Relaxed surfaces of ReMo2Si6 (Immm)

Miller indices refer to the conventional cell with roughly a = 9.6 Å, b = 3.2 Å, c = 7.8 Å. A slab's termination, or an adsorbate's site, needn't be the most stable one. Unless it was free, the lattice is the bulk crystal's, which may come from another functional.

A (310) slab (8 Mo, 4 Re and 24 Si atoms), relaxed in RPBE:
36
Lattice="7.8875 0 0 -3.9423 6.8316 0 0 0 21.4169" pbc="T T F"
Si 0.586 1.109 7.233
Si -0.646 3.437 7.229
Si 0.645 5.673 7.229
Si 3.277 5.77 7.233
Si 3.345 1.169 7.264
Si 4.605 3.35 7.264
Mo 1.995 3.403 7.398
Mo -1.983 5.7 7.38
Re 5.897 1.149 7.519
Si 1.321 2.276 9.53
Si -2.628 4.565 9.539
Si 2.634 4.55 9.53
Si -1.322 6.826 9.539
Si 5.256 0.002 9.574
Re 3.934 2.283 9.635
Si 6.571 2.279 9.574
Mo -0.002 4.556 9.575
Mo -3.935 6.827 9.6
Mo 5.919 1.137 11.842
Si -0.654 3.414 11.843
Re 1.983 3.41 11.782
Mo -1.978 5.697 11.816
Si 0.661 5.691 11.843
Si 0.657 1.128 11.878
Si 3.283 1.143 11.886
Si 4.596 3.417 11.886
Si 3.297 5.699 11.878
Re 0.02 4.544 13.898
Mo 3.922 2.29 14.019
Mo -3.93 6.824 14.036
Si 5.271 0.02 14.187
Si 1.312 2.343 14.153
Si 6.563 2.256 14.187
Si 2.572 4.524 14.153
Si -2.556 4.584 14.184
Si -1.303 6.755 14.184

A (310) slab with C added as an adsorbate (1 C, 8 Mo, 4 Re and 24 Si atoms), relaxed in RPBE with the first 18 atoms held:
37
Lattice="7.8875 0 0 -3.9423 6.8316 0 0 0 21.4169" pbc="T T F"
Si 0.586 1.109 5.983
Si 3.345 1.169 6.014
Si 4.605 3.35 6.014
Si -0.646 3.437 5.979
Si 0.645 5.673 5.979
Si 3.277 5.77 5.983
Mo 1.995 3.403 6.148
Mo -1.983 5.7 6.13
Re 5.897 1.149 6.269
Si 5.256 0.002 8.324
Si 1.321 2.276 8.28
Si 6.571 2.279 8.324
Si -2.628 4.565 8.289
Mo -0.002 4.556 8.325
Si 2.634 4.55 8.28
Si -1.322 6.826 8.289
Re 3.934 2.283 8.385
Mo -3.935 6.827 8.35
Re 1.983 3.414 10.545
Si 0.657 1.139 10.634
Si 3.283 1.134 10.638
Mo 5.916 1.138 10.578
Si -0.669 3.416 10.579
Si 4.593 3.417 10.641
Mo -1.981 5.695 10.567
Si 0.672 5.691 10.577
Si 3.299 5.698 10.627
Re 0.015 4.548 12.631
Mo 0.057 0.055 12.808
Mo 3.884 2.225 12.794
Si 5.323 0.005 12.912
Si 6.514 2.269 12.903
Si -2.583 4.528 12.931
Si 2.598 4.57 12.907
Si 1.161 2.499 12.989
Si -1.15 6.596 12.976
C 1.97 1.126 13.793

A (310) slab with C added as an adsorbate (1 C, 8 Mo, 4 Re and 24 Si atoms), relaxed in RPBE with the first 18 atoms held:
37
Lattice="7.8875 0 0 -3.9423 6.8316 0 0 0 21.4169" pbc="T T F"
Si 0.586 1.109 5.983
Si 3.345 1.169 6.014
Si 4.605 3.35 6.014
Si -0.646 3.437 5.979
Si 0.645 5.673 5.979
Si 3.277 5.77 5.983
Mo 1.995 3.403 6.148
Mo -1.983 5.7 6.13
Re 5.897 1.149 6.269
Si 5.256 0.002 8.324
Si 1.321 2.276 8.28
Si 6.571 2.279 8.324
Si -2.628 4.565 8.289
Mo -0.002 4.556 8.325
Si 2.634 4.55 8.28
Si -1.322 6.826 8.289
Re 3.934 2.283 8.385
Mo -3.935 6.827 8.35
Si 0.656 1.131 10.634
Si 3.29 1.127 10.609
Mo 5.921 1.134 10.584
Si -0.66 3.416 10.6
Re 1.973 3.422 10.551
Si 4.593 3.427 10.606
Mo -1.968 5.696 10.559
Si 0.665 5.693 10.609
Si 3.294 5.696 10.632
Mo 3.927 2.284 12.72
Re -0.028 4.488 12.705
Mo 0.017 0.028 12.797
Si 1.544 2.204 12.933
Si 2.619 4.533 12.927
Si -2.641 4.596 12.897
Si -1.293 6.735 12.913
Si 1.282 6.814 12.944
Si 6.323 2.266 12.968
C 0.008 2.542 13.79

A (310) slab with O added as an adsorbate (8 Mo, 1 O, 4 Re and 24 Si atoms), relaxed in RPBE with the first 18 atoms held:
37
Lattice="7.8875 0 0 -3.9423 6.8316 0 0 0 21.4169" pbc="T T F"
Si 0.586 1.109 5.983
Si 3.345 1.169 6.014
Si 4.605 3.35 6.014
Si -0.646 3.437 5.979
Si 0.645 5.673 5.979
Si 3.277 5.77 5.983
Mo 1.995 3.403 6.148
Mo -1.983 5.7 6.13
Re 5.897 1.149 6.269
Si 5.256 0.002 8.324
Si 1.321 2.276 8.28
Si 6.571 2.279 8.324
Si -2.628 4.565 8.289
Mo -0.002 4.556 8.325
Si 2.634 4.55 8.28
Si -1.322 6.826 8.289
Re 3.934 2.283 8.385
Mo -3.935 6.827 8.35
Mo 5.898 1.149 10.548
Re 1.999 3.401 10.545
Si 0.641 1.139 10.631
Si 3.278 1.146 10.642
Si -0.658 3.416 10.571
Si 4.591 3.419 10.642
Mo -1.995 5.707 10.623
Si 0.658 5.694 10.571
Si 3.279 5.707 10.631
Re 0.075 4.512 12.618
Mo 7.836 0.03 12.791
Mo 3.984 2.254 12.807
Si -1.266 2.254 12.865
Si 1.341 2.314 12.914
Si 2.612 4.514 12.914
Si 1.361 6.802 12.865
Si -2.452 4.489 13.02
Si -1.168 6.712 13.02
O -2.487 5.991 14.083

A (310) slab with O added as an adsorbate (8 Mo, 1 O, 4 Re and 24 Si atoms), relaxed in RPBE with the first 18 atoms held:
37
Lattice="7.8875 0 0 -3.9423 6.8316 0 0 0 21.4169" pbc="T T F"
Si 0.586 1.109 5.983
Si 3.345 1.169 6.014
Si 4.605 3.35 6.014
Si -0.646 3.437 5.979
Si 0.645 5.673 5.979
Si 3.277 5.77 5.983
Mo 1.995 3.403 6.148
Mo -1.983 5.7 6.13
Re 5.897 1.149 6.269
Si 5.256 0.002 8.324
Si 1.321 2.276 8.28
Si 6.571 2.279 8.324
Si -2.628 4.565 8.289
Mo -0.002 4.556 8.325
Si 2.634 4.55 8.28
Si -1.322 6.826 8.289
Re 3.934 2.283 8.385
Mo -3.935 6.827 8.35
Mo 5.94 1.125 10.548
Si 0.664 1.128 10.634
Si 3.298 1.134 10.643
Si -0.656 3.413 10.568
Re 2 3.4 10.6
Si 4.612 3.408 10.643
Mo -1.994 5.706 10.568
Si 0.661 5.694 10.568
Si 3.3 5.693 10.634
Re -0.045 4.581 12.616
Mo 7.845 0.025 12.817
Mo 4.005 2.242 12.788
Si 5.215 0.018 12.865
Si 6.536 2.305 12.865
Si -2.598 4.593 12.928
Si -1.332 6.786 12.928
Si 1.176 2.384 13.005
Si 2.468 4.622 13.005
O 2.493 3.115 14.055
